Relaxed surfaces of LaNaS2Cd2Te2 (R-3m)

Miller indices refer to the conventional cell with roughly a = 4.5 Å, c = 42.1 Å. A slab's termination, or an adsorbate's site, needn't be the most stable one. Unless it was free, the lattice is the bulk crystal's, which may come from another functional.

A (0001) slab (4 Cd, 2 La, 2 Na, 4 S and 4 Te atoms), relaxed in r2SCAN+rVV10:
16
Lattice="4.4576 0 0 0 7.7207 0 0 0 29.704" pbc="T T F"
Na 0 0.037 8.351
Te 0 5.142 9.754
Te 2.229 1.307 9.859
Cd 0 2.653 10.982
Cd 2.229 6.377 10.974
S 0 2.571 13.483
S 2.229 6.436 13.499
La 2.229 1.287 14.852
La 0 5.147 14.852
S 0 0.002 16.221
S 2.229 3.858 16.205
Cd 2.229 3.918 18.73
Cd 0 7.642 18.722
Te 2.229 1.266 19.845
Te 0 5.152 19.95
Na 0 2.536 21.353

A (0001) slab (2 Cd, 1 La, 1 Na, 2 S and 2 Te atoms), relaxed in r2SCAN+rVV10 with the first 3 atoms held:
8
Lattice="4.4576 0 0 -2.2288 3.8604 0 0 0 27.7127" pbc="T T F"
S 0 2.574 13.493
La 2.229 1.287 14.852
S 0 0 16.211
Na 0 0 7.999
Te 2.229 1.287 9.744
Cd 0 2.574 11.055
Cd 0 0 18.833
Te 2.229 1.287 19.913

A (01-12) slab (6 Cd, 3 La, 3 Na, 6 S and 6 Te atoms), relaxed in r2SCAN+rVV10:
24
Lattice="4.4576 0 0 0 14.2976 0 0 0 27.1595" pbc="T T F"
S 0 13.032 8.481
Cd 0 10.613 8.674
Te 2.229 8.932 8.756
Na 0 6.34 9.846
La 2.229 13.963 10.007
Te 2.229 4.116 10.356
S 0 0.616 11.588
Cd 2.229 9.371 11.585
Cd 0 3.173 11.757
S 2.229 11.899 11.957
Te 0 7.934 12.583
Na 2.229 5.759 13.58
La 0 12.908 13.58
Te 0 3.584 14.577
S 2.229 13.917 15.202
Cd 0 8.345 15.402
Cd 2.229 2.147 15.574
S 0 10.902 15.572
Te 2.229 7.402 16.803
La 2.229 11.852 17.153
Na 0 5.178 17.314
Te 2.229 2.586 18.403
Cd 0 0.905 18.485
S 0 12.784 18.679

A (10-11) slab (12 Cd, 6 La, 6 Na, 12 S and 12 Te atoms), relaxed in r2SCAN+rVV10:
48
Lattice="8.9151 0 0 -2.2288 14.1228 0 0 0 27.1729" pbc="T T F"
Na 1.949 6.669 8.29
S -0.117 13.347 8.571
S 4.626 13.283 8.625
Te 0.046 4.373 9.165
Te 4.471 5.294 9.216
Cd 4.578 10.982 9.379
Cd -0.128 11.08 9.404
Te 2.199 9.523 9.82
La 4.482 0.092 9.887
La 0.024 0.765 9.858
Te 6.725 9.327 9.957
Cd 2.398 4.215 10.726
Cd 6.593 4.242 10.658
S 2.458 1.711 11.14
S 6.5 1.731 11.123
Na -0.122 6.98 11.571
Na 4.499 7.267 11.592
S 6.693 13.168 12.21
S 2.23 12.954 12.396
Cd 6.734 10.64 12.54
Cd 2.219 10.42 12.594
Te 6.624 5.377 13.303
Te 2.257 5.493 13.317
La 2.229 0.352 13.586
La 6.686 0.352 13.586
Te -0.028 9.334 13.856
Te 4.519 9.449 13.87
Cd 4.41 4.187 14.633
Cd 0.01 4.406 14.579
S -0.001 1.873 14.777
S 4.451 1.659 14.962
Na 6.645 7.559 15.58
Na 2.351 7.846 15.602
S -0.229 13.115 16.032
S 4.644 13.095 16.05
Cd -0.169 10.611 16.447
Cd 4.55 10.584 16.514
Te 4.419 5.499 17.216
La -0.024 0.611 17.286
La 2.205 14.061 17.315
Te 0.03 5.304 17.353
Cd 2.357 3.746 17.769
Cd 6.566 3.844 17.794
Te 6.673 9.533 17.957
Te 2.183 10.453 18.008
S 6.518 1.544 18.548
S 2.346 1.479 18.601
Na 0.279 8.157 18.883

A (11-26) slab (10 Cd, 5 La, 5 Na, 10 S and 10 Te atoms), relaxed in r2SCAN+rVV10:
40
Lattice="7.7207 0 0 2.5736 14.7535 0 0 0 27.1844" pbc="T T F"
Te 2.565 5.564 7.725
Cd 8.344 7.123 8.741
S 8.01 9.531 8.99
Na 1.038 3.432 9.402
La 2.473 11.051 9.789
S 5.161 11.86 9.842
Te 6.395 5.473 10.048
Cd 3.68 6.317 10.135
Te 7.506 0.388 10.295
S 3.649 8.76 10.972
Cd 4.749 13.958 11
La 6.382 9.75 11.339
Na 5.334 2.742 11.395
Te 2.562 4.504 12.128
S 8.793 11.37 12.132
Cd 7.692 5.673 12.518
Cd 9.007 13.872 12.584
Te 3.843 0.272 12.915
S 7.73 8.04 13.347
Na 1.287 1.99 13.592
La 2.574 9.366 13.592
S 5.138 10.693 13.837
Te 6.452 3.708 14.27
Cd 3.861 4.861 14.6
Cd 5.175 13.06 14.666
S 4.075 7.363 15.052
Te 2.586 14.229 15.056
Na 4.96 1.238 15.79
La 6.486 8.983 15.846
Cd 8.119 4.775 16.184
S 9.219 9.973 16.212
Te 2.788 3.591 16.89
Cd 9.188 12.416 17.05
Te 6.473 13.26 17.136
S 7.707 6.873 17.342
La 2.675 7.682 17.396
Na 1.535 0.548 17.783
S 4.858 9.202 18.194
Cd 4.524 11.61 18.444
Te 2.582 13.169 19.459
